Relaxed structures from a DFT study of the reaction SiMe3* → SiMe2* + Me* (further dissociation; following SiMe3(NMe2) → SiMe3* + NMe2*; the grafted Si is bonded to three Ru of the surface) on bare Ru(0001)

They can include metastable forms and reference structures, such as a clean host or a free molecule. Learned potentials proposed many of the starting structures, and made any amorphous part.

A slab (C5H15NRu64Si), relaxed in r2SCAN+rVV10 with the first 32 atoms held:
86
Lattice="10.788 0 0 -5.394 9.3427 0 0 0 22.5" pbc="T T F"
Ru 0 1.557 6
Ru 2.697 1.557 6
Ru 5.394 1.557 6
Ru 8.091 1.557 6
Ru -1.348 3.893 6
Ru 1.349 3.893 6
Ru 4.046 3.893 6
Ru 6.743 3.893 6
Ru -2.697 6.229 6
Ru 0 6.229 6
Ru 2.697 6.229 6
Ru 5.394 6.229 6
Ru -4.045 8.564 6
Ru -1.348 8.564 6
Ru 1.349 8.564 6
Ru 4.046 8.564 6
Ru 1.349 0.779 8.126
Ru 4.045 0.779 8.126
Ru 6.743 0.779 8.126
Ru 9.44 0.779 8.126
Ru 0 3.114 8.126
Ru 2.697 3.114 8.126
Ru 5.394 3.114 8.126
Ru 8.091 3.114 8.126
Ru -1.348 5.45 8.126
Ru 1.349 5.45 8.126
Ru 4.046 5.45 8.126
Ru 6.743 5.45 8.126
Ru -2.697 7.786 8.126
Ru 0 7.786 8.126
Ru 2.697 7.786 8.126
Ru 5.394 7.786 8.126
Ru -0.003 1.555 10.24
Ru 5.405 1.566 10.249
Ru 8.084 1.566 10.245
Ru -1.357 3.898 10.237
Ru 1.348 3.896 10.241
Ru -0.011 6.23 10.246
Ru -1.351 8.551 10.249
Ru 1.337 8.571 10.24
Ru 2.68 1.566 10.253
Ru 4.047 3.893 10.261
Ru 6.736 3.89 10.262
Ru -2.698 6.235 10.262
Ru 2.693 6.232 10.265
Ru 5.389 6.231 10.252
Ru -4.045 8.562 10.26
Ru 4.04 8.566 10.265
Ru 1.316 0.766 12.298
Ru 4.01 0.8 12.274
Ru 9.449 0.784 12.292
Ru 0 3.115 12.32
Ru 2.692 3.147 12.3
Ru 5.396 3.141 12.305
Ru 8.079 3.124 12.299
Ru 1.35 5.44 12.293
Ru 4.053 5.439 12.305
Ru -1.365 5.454 12.299
Ru 6.732 5.456 12.309
Ru -2.72 7.772 12.305
Ru 2.723 7.771 12.299
Ru 5.408 7.784 12.305
Ru 6.707 0.745 12.369
Ru 0.014 7.834 12.368
N 0.627 8.983 14.057
H 4.158 0.715 14.327
H 2.466 7.92 14.419
Si 0.142 3.063 14.752
C 4.984 0.238 14.899
C 1.631 8.412 14.957
H 2.608 2.681 15.12
H 1.726 1.147 15.16
H 9.449 1.108 15.209
H 1.06 5.348 15.158
H -0.706 5.386 15.235
H 8.507 2.603 15.262
H 5.404 1.032 15.528
C 1.68 2.202 15.453
C 9.467 2.154 15.537
C 0.177 4.799 15.507
H -0.887 8.819 15.528
H 1.18 7.645 15.598
H 2.078 9.195 15.58
H 1.656 2.246 16.549
H -1.235 2.164 16.63
H 0.229 4.739 16.601

A slab (C5H15NRu64Si), relaxed in r2SCAN+rVV10 with the first 32 atoms held:
86
Lattice="10.788 0 0 -5.394 9.3427 0 0 0 22.5" pbc="T T F"
Ru 0 1.557 6
Ru 2.697 1.557 6
Ru 5.394 1.557 6
Ru 8.091 1.557 6
Ru -1.348 3.893 6
Ru 1.349 3.893 6
Ru 4.046 3.893 6
Ru 6.743 3.893 6
Ru -2.697 6.229 6
Ru 0 6.229 6
Ru 2.697 6.229 6
Ru 5.394 6.229 6
Ru -4.045 8.564 6
Ru -1.348 8.564 6
Ru 1.349 8.564 6
Ru 4.046 8.564 6
Ru 1.349 0.779 8.126
Ru 4.045 0.779 8.126
Ru 6.743 0.779 8.126
Ru 9.44 0.779 8.126
Ru 0 3.114 8.126
Ru 2.697 3.114 8.126
Ru 5.394 3.114 8.126
Ru 8.091 3.114 8.126
Ru -1.348 5.45 8.126
Ru 1.349 5.45 8.126
Ru 4.046 5.45 8.126
Ru 6.743 5.45 8.126
Ru -2.697 7.786 8.126
Ru 0 7.786 8.126
Ru 2.697 7.786 8.126
Ru 5.394 7.786 8.126
Ru -0.003 1.55 10.225
Ru 5.403 1.567 10.246
Ru 8.085 1.567 10.247
Ru 1.348 3.897 10.242
Ru -1.352 8.551 10.242
Ru 1.336 8.573 10.24
Ru 2.68 1.567 10.253
Ru -1.348 3.898 10.267
Ru 4.044 3.894 10.252
Ru 6.743 3.892 10.256
Ru -2.697 6.234 10.261
Ru -0.007 6.23 10.261
Ru 2.694 6.232 10.26
Ru 5.392 6.227 10.253
Ru -4.045 8.563 10.254
Ru 4.04 8.565 10.257
Ru 1.319 0.788 12.293
Ru 4.001 0.801 12.277
Ru 9.451 0.787 12.283
Ru -0.003 3.119 12.324
Ru 2.687 3.132 12.295
Ru 5.393 3.142 12.301
Ru 8.056 3.099 12.309
Ru 1.375 5.437 12.295
Ru 4.049 5.435 12.301
Ru 6.706 5.455 12.299
Ru -2.746 7.815 12.293
Ru 2.724 7.778 12.292
Ru 5.409 7.787 12.299
Ru 0.036 7.851 12.347
Ru 6.712 0.754 12.37
Ru -1.371 5.446 12.38
H -1.767 6.37 14.128
N 0.657 8.977 14.062
H 4.194 0.694 14.368
H 2.502 7.904 14.391
Si -0.478 3.952 14.559
C 5.031 0.228 14.927
C -1.489 5.574 14.88
C 1.681 8.409 14.939
H 8.315 2.548 15.139
H 1.699 5.085 15.111
H -2.44 5.306 15.343
H 5.462 1.023 15.548
H -0.97 1.707 15.531
H 1.761 3.373 15.502
C 1.118 4.256 15.531
H 2.153 9.192 15.545
C -1.467 2.68 15.554
H -0.874 6.149 15.579
H 1.245 7.649 15.602
H -0.818 8.807 15.571
H -1.564 3.004 16.597
H 0.89 4.491 16.578

A slab (C5H15NRu64Si), relaxed in r2SCAN+rVV10 with the first 32 atoms held:
86
Lattice="10.788 0 0 -5.394 9.3427 0 0 0 22.5" pbc="T T F"
Ru 0 1.557 6
Ru 2.697 1.557 6
Ru 5.394 1.557 6
Ru 8.091 1.557 6
Ru -1.348 3.893 6
Ru 1.348 3.893 6
Ru 4.045 3.893 6
Ru 6.743 3.893 6
Ru -2.697 6.228 6
Ru 0 6.228 6
Ru 2.697 6.228 6
Ru 5.394 6.228 6
Ru -4.045 8.564 6
Ru -1.348 8.564 6
Ru 1.348 8.564 6
Ru 4.045 8.564 6
Ru 1.348 0.779 8.126
Ru 4.045 0.779 8.126
Ru 6.743 0.779 8.126
Ru 9.44 0.779 8.126
Ru 0 3.114 8.126
Ru 2.697 3.114 8.126
Ru 5.394 3.114 8.126
Ru 8.091 3.114 8.126
Ru -1.348 5.45 8.126
Ru 1.348 5.45 8.126
Ru 4.045 5.45 8.126
Ru 6.743 5.45 8.126
Ru -2.697 7.786 8.126
Ru 0 7.786 8.126
Ru 2.697 7.786 8.126
Ru 5.394 7.786 8.126
Ru 8.089 1.561 10.248
Ru 1.358 3.899 10.238
Ru 4.042 3.88 10.238
Ru 0.001 6.235 10.228
Ru 2.682 6.236 10.242
Ru 5.407 6.24 10.247
Ru 1.347 8.567 10.229
Ru 0.003 1.551 10.258
Ru 2.7 1.559 10.258
Ru 5.394 1.555 10.256
Ru -1.355 3.895 10.256
Ru 6.738 3.897 10.258
Ru -2.694 6.226 10.258
Ru -4.049 8.571 10.26
Ru -1.341 8.564 10.285
Ru 4.048 8.562 10.255
Ru 1.306 0.781 12.29
Ru 6.77 0.786 12.296
Ru 9.43 0.757 12.298
Ru -0.036 3.096 12.285
Ru 5.427 3.132 12.283
Ru 8.064 3.119 12.3
Ru 2.651 3.18 12.344
Ru -1.357 5.438 12.285
Ru 6.751 5.419 12.288
Ru 4.081 5.475 12.274
Ru 0.026 7.775 12.335
Ru 2.68 7.808 12.291
Ru 5.365 7.814 12.293
Ru 4.045 0.805 12.38
Ru 1.367 5.423 12.366
Ru -2.719 7.777 12.375
N 2.025 4.292 14.063
H 3.866 1.767 14.182
H -3.57 7.409 14.205
H 0.157 3.252 14.375
H 3.874 5.353 14.381
Si -1.042 8.418 14.407
C 4.165 0.938 14.883
C 1.014 3.687 14.928
C 3.047 4.867 14.937
C -2.716 7.612 14.908
H 5.11 1.27 15.317
H -2.499 6.637 15.348
H 1.447 2.869 15.519
H 3.368 0.968 15.633
H 3.509 4.089 15.559
H 0.584 4.434 15.607
H 2.616 5.643 15.582
H -3.179 8.27 15.65
H 0.233 6.721 15.704
H 1.099 8.262 15.682
C 0.113 7.803 15.776
H -0.304 8.049 16.76

A slab (C5H15NRu64Si), relaxed in r2SCAN+rVV10 with the first 32 atoms held:
86
Lattice="10.788 0 0 -5.394 9.3427 0 0 0 22.5" pbc="T T F"
Ru 0 1.557 6
Ru 2.697 1.557 6
Ru 5.394 1.557 6
Ru 8.091 1.557 6
Ru -1.348 3.893 6
Ru 1.349 3.893 6
Ru 4.046 3.893 6
Ru 6.743 3.893 6
Ru -2.697 6.229 6
Ru 0 6.229 6
Ru 2.697 6.229 6
Ru 5.394 6.229 6
Ru -4.045 8.564 6
Ru -1.348 8.564 6
Ru 1.349 8.564 6
Ru 4.046 8.564 6
Ru 1.349 0.779 8.126
Ru 4.045 0.779 8.126
Ru 6.743 0.779 8.126
Ru 9.44 0.779 8.126
Ru 0 3.114 8.126
Ru 2.697 3.114 8.126
Ru 5.394 3.114 8.126
Ru 8.091 3.114 8.126
Ru -1.348 5.45 8.126
Ru 1.349 5.45 8.126
Ru 4.046 5.45 8.126
Ru 6.743 5.45 8.126
Ru -2.697 7.786 8.126
Ru 0 7.786 8.126
Ru 2.697 7.786 8.126
Ru 5.394 7.786 8.126
Ru -1.354 3.879 10.237
Ru 1.336 3.9 10.239
Ru -2.711 6.237 10.249
Ru 0.009 6.24 10.237
Ru 5.387 6.224 10.232
Ru -4.045 8.572 10.232
Ru -0.007 1.556 10.257
Ru 2.695 1.557 10.253
Ru 5.396 1.556 10.253
Ru 8.089 1.556 10.258
Ru 4.045 3.895 10.253
Ru 6.745 3.892 10.253
Ru 2.695 6.235 10.258
Ru -1.346 8.563 10.253
Ru 1.349 8.566 10.258
Ru 4.045 8.564 10.286
Ru 1.374 0.763 12.285
Ru 4.051 0.76 12.299
Ru 6.7 0.804 12.3
Ru 2.722 3.099 12.283
Ru 5.414 3.119 12.299
Ru 8.047 3.13 12.289
Ru 0.034 3.172 12.34
Ru 1.315 5.393 12.34
Ru 4.072 5.437 12.285
Ru -1.39 5.474 12.272
Ru 6.715 5.46 12.294
Ru -2.718 7.804 12.294
Ru -0.036 7.815 12.289
Ru 5.424 7.768 12.335
Ru 9.435 0.809 12.385
Ru 2.67 7.775 12.385
N 0.661 4.29 14.061
H 9.358 1.794 14.18
H 1.775 7.35 14.178
H 2.512 3.225 14.382
H -1.185 5.362 14.375
Si 4.295 8.42 14.388
C 9.531 0.935 14.886
C 1.678 3.703 14.932
C -0.357 4.877 14.93
C 2.603 7.636 14.885
H -0.324 1.197 15.389
H 2.839 6.7 15.396
H 8.688 1.011 15.578
H 1.243 2.923 15.569
H -0.821 4.107 15.562
H 2.134 4.471 15.571
H 0.078 5.656 15.57
H 2.112 8.334 15.569
H 5.538 6.676 15.666
C 5.433 7.759 15.749
H -4.361 8.202 15.665
H 5.015 8.004 16.732

A slab (C5H15NRu64Si), relaxed in r2SCAN+rVV10 with the first 32 atoms held:
86
Lattice="10.788 0 0 -5.394 9.3427 0 0 0 22.5" pbc="T T F"
Ru 0 1.557 6
Ru 2.697 1.557 6
Ru 5.394 1.557 6
Ru 8.091 1.557 6
Ru -1.348 3.893 6
Ru 1.349 3.893 6
Ru 4.046 3.893 6
Ru 6.743 3.893 6
Ru -2.697 6.229 6
Ru 0 6.229 6
Ru 2.697 6.229 6
Ru 5.394 6.229 6
Ru -4.045 8.564 6
Ru -1.348 8.564 6
Ru 1.349 8.564 6
Ru 4.046 8.564 6
Ru 1.349 0.779 8.126
Ru 4.045 0.779 8.126
Ru 6.743 0.779 8.126
Ru 9.44 0.779 8.126
Ru 0 3.114 8.126
Ru 2.697 3.114 8.126
Ru 5.394 3.114 8.126
Ru 8.091 3.114 8.126
Ru -1.348 5.45 8.126
Ru 1.349 5.45 8.126
Ru 4.046 5.45 8.126
Ru 6.743 5.45 8.126
Ru -2.697 7.786 8.126
Ru 0 7.786 8.126
Ru 2.697 7.786 8.126
Ru 5.394 7.786 8.126
Ru 8.078 1.56 10.248
Ru 1.337 3.898 10.219
Ru 4.046 3.887 10.236
Ru 2.684 6.244 10.232
Ru -4.044 8.571 10.228
Ru 4.035 8.558 10.241
Ru -0.006 1.572 10.25
Ru 2.68 1.56 10.257
Ru 5.394 1.558 10.25
Ru -1.342 3.885 10.263
Ru 6.729 3.895 10.276
Ru -2.715 6.238 10.271
Ru 0.002 6.225 10.252
Ru 5.383 6.235 10.267
Ru -1.351 8.561 10.251
Ru 1.337 8.572 10.253
Ru 1.366 0.747 12.296
Ru 4.043 0.766 12.296
Ru 6.695 0.766 12.297
Ru 9.438 0.781 12.304
Ru 2.72 3.098 12.287
Ru 5.371 3.086 12.293
Ru 8.075 3.096 12.318
Ru 1.33 5.401 12.333
Ru 4.013 5.437 12.316
Ru -1.369 5.504 12.282
Ru -2.699 7.827 12.293
Ru -0.01 7.809 12.292
Ru 2.666 7.786 12.294
Ru 5.398 7.83 12.328
Ru 6.725 5.453 12.363
Ru -0.043 3.14 12.53
C 9.462 2.224 14.054
N 0.751 4.419 14.086
H 9.279 1.103 14.222
Si 5.039 6.426 14.227
H 8.46 2.694 14.306
H 7.336 5.065 14.348
H 2.559 3.283 14.39
H -1.04 5.565 14.397
H -0.693 2.464 14.911
C 1.764 3.813 14.949
C -0.197 5.113 14.957
C 6.562 5.541 14.996
H 2.267 4.582 15.545
H 0.299 5.943 15.474
H 3.162 7.479 15.486
H 1.312 3.069 15.621
H 6.192 4.721 15.621
H 7.109 6.268 15.604
H -0.632 4.435 15.704
C 4.117 7.028 15.761
H 4.718 7.779 16.283
H 3.935 6.204 16.457

A slab (C5H15NRu64Si), relaxed in r2SCAN+rVV10 with the first 32 atoms held:
86
Lattice="10.788 0 0 -5.394 9.3427 0 0 0 22.5" pbc="T T F"
Ru 0 1.557 6
Ru 2.697 1.557 6
Ru 5.394 1.557 6
Ru 8.091 1.557 6
Ru -1.348 3.893 6
Ru 1.349 3.893 6
Ru 4.046 3.893 6
Ru 6.743 3.893 6
Ru -2.697 6.229 6
Ru 0 6.229 6
Ru 2.697 6.229 6
Ru 5.394 6.229 6
Ru -4.045 8.564 6
Ru -1.348 8.564 6
Ru 1.349 8.564 6
Ru 4.046 8.564 6
Ru 1.349 0.779 8.126
Ru 4.045 0.779 8.126
Ru 6.743 0.779 8.126
Ru 9.44 0.779 8.126
Ru 0 3.114 8.126
Ru 2.697 3.114 8.126
Ru 5.394 3.114 8.126
Ru 8.091 3.114 8.126
Ru -1.348 5.45 8.126
Ru 1.349 5.45 8.126
Ru 4.046 5.45 8.126
Ru 6.743 5.45 8.126
Ru -2.697 7.786 8.126
Ru 0 7.786 8.126
Ru 2.697 7.786 8.126
Ru 5.394 7.786 8.126
Ru 8.099 1.549 10.236
Ru -1.35 3.884 10.24
Ru 1.341 3.904 10.241
Ru 6.736 3.899 10.248
Ru -2.713 6.236 10.248
Ru 0.01 6.24 10.24
Ru 5.391 6.22 10.229
Ru -4.04 8.579 10.23
Ru -0.013 1.55 10.263
Ru 2.698 1.56 10.256
Ru 5.393 1.557 10.253
Ru 4.045 3.889 10.259
Ru 2.692 6.237 10.263
Ru -1.348 8.564 10.252
Ru 1.355 8.57 10.268
Ru 4.048 8.57 10.259
Ru 1.358 0.768 12.291
Ru 4.042 0.762 12.3
Ru 6.688 0.778 12.293
Ru 2.729 3.097 12.287
Ru 5.391 3.125 12.291
Ru 8.074 3.102 12.312
Ru 0.047 3.18 12.337
Ru 1.318 5.406 12.345
Ru 4.073 5.436 12.283
Ru -1.382 5.488 12.267
Ru 6.708 5.474 12.295
Ru 5.449 7.741 12.318
Ru -2.715 7.807 12.295
Ru -0.033 7.814 12.287
Ru 2.663 7.778 12.374
Ru 9.407 0.874 12.485
N 0.651 4.319 14.065
C 8.666 1.913 14.232
H 8.183 2.971 14.181
Si 4.377 8.568 14.213
H 1.977 7.303 14.275
H 2.478 3.233 14.414
H -1.213 5.376 14.352
H 7.898 1.363 14.789
H 9.508 2.118 14.9
C -0.356 4.949 14.915
C 2.778 7.755 14.917
C 1.652 3.732 14.954
H 0.078 5.78 15.486
H 3.128 6.916 15.525
H 2.258 8.483 15.545
H 0.765 0.309 15.562
H 1.196 2.969 15.599
H -0.791 4.224 15.616
H 2.114 4.503 15.585
C 5.279 9.05 15.796
H 5.616 8.145 16.309
H 10.022 0.262 16.479

A slab (C5H15NRu64Si), relaxed in r2SCAN+rVV10 with the first 32 atoms held:
86
Lattice="10.788 0 0 -5.394 9.3427 0 0 0 22.5" pbc="T T F"
Ru 0 1.557 6
Ru 2.697 1.557 6
Ru 5.394 1.557 6
Ru 8.091 1.557 6
Ru -1.348 3.893 6
Ru 1.349 3.893 6
Ru 4.046 3.893 6
Ru 6.743 3.893 6
Ru -2.697 6.229 6
Ru 0 6.229 6
Ru 2.697 6.229 6
Ru 5.394 6.229 6
Ru -4.045 8.564 6
Ru -1.348 8.564 6
Ru 1.349 8.564 6
Ru 4.046 8.564 6
Ru 1.349 0.779 8.126
Ru 4.045 0.779 8.126
Ru 6.743 0.779 8.126
Ru 9.44 0.779 8.126
Ru 0 3.114 8.126
Ru 2.697 3.114 8.126
Ru 5.394 3.114 8.126
Ru 8.091 3.114 8.126
Ru -1.348 5.45 8.126
Ru 1.349 5.45 8.126
Ru 4.046 5.45 8.126
Ru 6.743 5.45 8.126
Ru -2.697 7.786 8.126
Ru 0 7.786 8.126
Ru 2.697 7.786 8.126
Ru 5.394 7.786 8.126
Ru 0 1.558 10.227
Ru 8.086 1.564 10.226
Ru -1.351 3.878 10.237
Ru 1.336 3.9 10.242
Ru 6.743 3.89 10.25
Ru -2.71 6.235 10.25
Ru 0.013 6.238 10.241
Ru 5.389 6.237 10.243
Ru 2.698 1.557 10.258
Ru 5.386 1.56 10.252
Ru 4.045 3.896 10.258
Ru 2.699 6.236 10.265
Ru -4.06 8.571 10.262
Ru -1.343 8.565 10.258
Ru 1.347 8.563 10.262
Ru 4.047 8.575 10.256
Ru 1.355 0.774 12.292
Ru 4.055 0.764 12.303
Ru 6.72 0.804 12.295
Ru 9.42 0.855 12.323
Ru 2.726 3.094 12.287
Ru 5.408 3.107 12.292
Ru 8.085 3.078 12.291
Ru 4.029 5.411 12.283
Ru 6.71 5.448 12.317
Ru -1.365 5.469 12.263
Ru -2.666 7.832 12.282
Ru -0.022 7.813 12.291
Ru 0.009 3.152 12.369
Ru 1.316 5.389 12.355
Ru 2.674 7.773 12.367
Ru 5.469 7.722 12.48
N 0.622 4.298 14.065
H 6.709 5.635 14.19
C 6.144 6.648 14.244
Si 4.229 8.855 14.214
H -1.22 5.404 14.328
H 1.981 7.342 14.278
H 2.435 3.203 14.434
H -3.935 7.259 14.812
C -0.412 4.901 14.903
H 5.317 6.365 14.904
C 2.745 7.853 14.92
C 1.614 3.714 14.969
H -0.908 4.14 15.518
H 2.16 8.553 15.524
H 0.7 0.462 15.554
H 1.148 2.962 15.619
H 2.077 4.493 15.59
H 0.015 5.679 15.55
H 3.147 7.055 15.553
C 10.506 0.047 15.792
H 9.916 0.82 16.294
H 5.237 8.554 16.487

A slab (C5H15NRu64Si), relaxed in r2SCAN+rVV10 with the first 32 atoms held:
86
Lattice="10.788 0 0 -5.394 9.3427 0 0 0 22.5" pbc="T T F"
Ru 0 1.557 6
Ru 2.697 1.557 6
Ru 5.394 1.557 6
Ru 8.091 1.557 6
Ru -1.348 3.893 6
Ru 1.348 3.893 6
Ru 4.045 3.893 6
Ru 6.743 3.893 6
Ru -2.697 6.228 6
Ru 0 6.228 6
Ru 2.697 6.228 6
Ru 5.394 6.228 6
Ru -4.045 8.564 6
Ru -1.348 8.564 6
Ru 1.348 8.564 6
Ru 4.045 8.564 6
Ru 1.348 0.779 8.126
Ru 4.045 0.779 8.126
Ru 6.743 0.779 8.126
Ru 9.44 0.779 8.126
Ru 0 3.114 8.126
Ru 2.697 3.114 8.126
Ru 5.394 3.114 8.126
Ru 8.091 3.114 8.126
Ru -1.348 5.45 8.126
Ru 1.348 5.45 8.126
Ru 4.045 5.45 8.126
Ru 6.743 5.45 8.126
Ru -2.697 7.786 8.126
Ru 0 7.786 8.126
Ru 2.697 7.786 8.126
Ru 5.394 7.786 8.126
Ru -0.008 1.564 10.234
Ru 5.394 1.566 10.225
Ru 1.339 3.902 10.241
Ru 4.047 3.892 10.248
Ru 2.689 6.226 10.249
Ru -4.041 8.578 10.245
Ru 1.343 8.563 10.235
Ru 4.041 8.577 10.247
Ru 8.095 1.548 10.269
Ru 2.689 1.555 10.256
Ru -1.346 3.879 10.264
Ru 6.732 3.896 10.26
Ru -2.713 6.239 10.251
Ru 0.005 6.235 10.251
Ru 5.399 6.226 10.257
Ru -1.35 8.564 10.252
Ru 1.335 0.77 12.291
Ru 4.061 0.768 12.297
Ru 6.673 0.755 12.336
Ru 2.723 3.082 12.282
Ru 5.38 3.115 12.288
Ru 1.316 5.407 12.338
Ru -1.382 5.5 12.271
Ru 4.07 5.483 12.312
Ru 6.745 5.462 12.288
Ru -2.699 7.809 12.298
Ru -0.015 7.812 12.295
Ru 2.705 7.766 12.316
Ru 5.366 7.782 12.328
Ru 9.475 0.804 12.356
Ru 8.067 3.139 12.364
Ru 0.04 3.165 12.382
C 4.074 6.959 14.017
N 0.74 4.332 14.069
Si 8.023 1.258 14.22
H 2.564 3.19 14.341
H 7.95 3.976 14.303
H 4.107 5.929 14.444
H 3.15 7.433 14.413
H -1.057 5.439 14.451
H 4.931 7.509 14.468
C 7.872 3.048 14.916
C 1.771 3.723 14.907
C -0.164 5.047 14.969
H 6.889 3.111 15.392
H 0.344 5.912 15.414
H 2.285 4.483 15.511
H 1.331 2.969 15.572
H 8.659 3.141 15.668
H -0.516 4.392 15.774
H 2.257 8.645 15.768
C 8.028 0.32 15.866
H 9.041 0.277 16.277
H 7.393 0.848 16.583
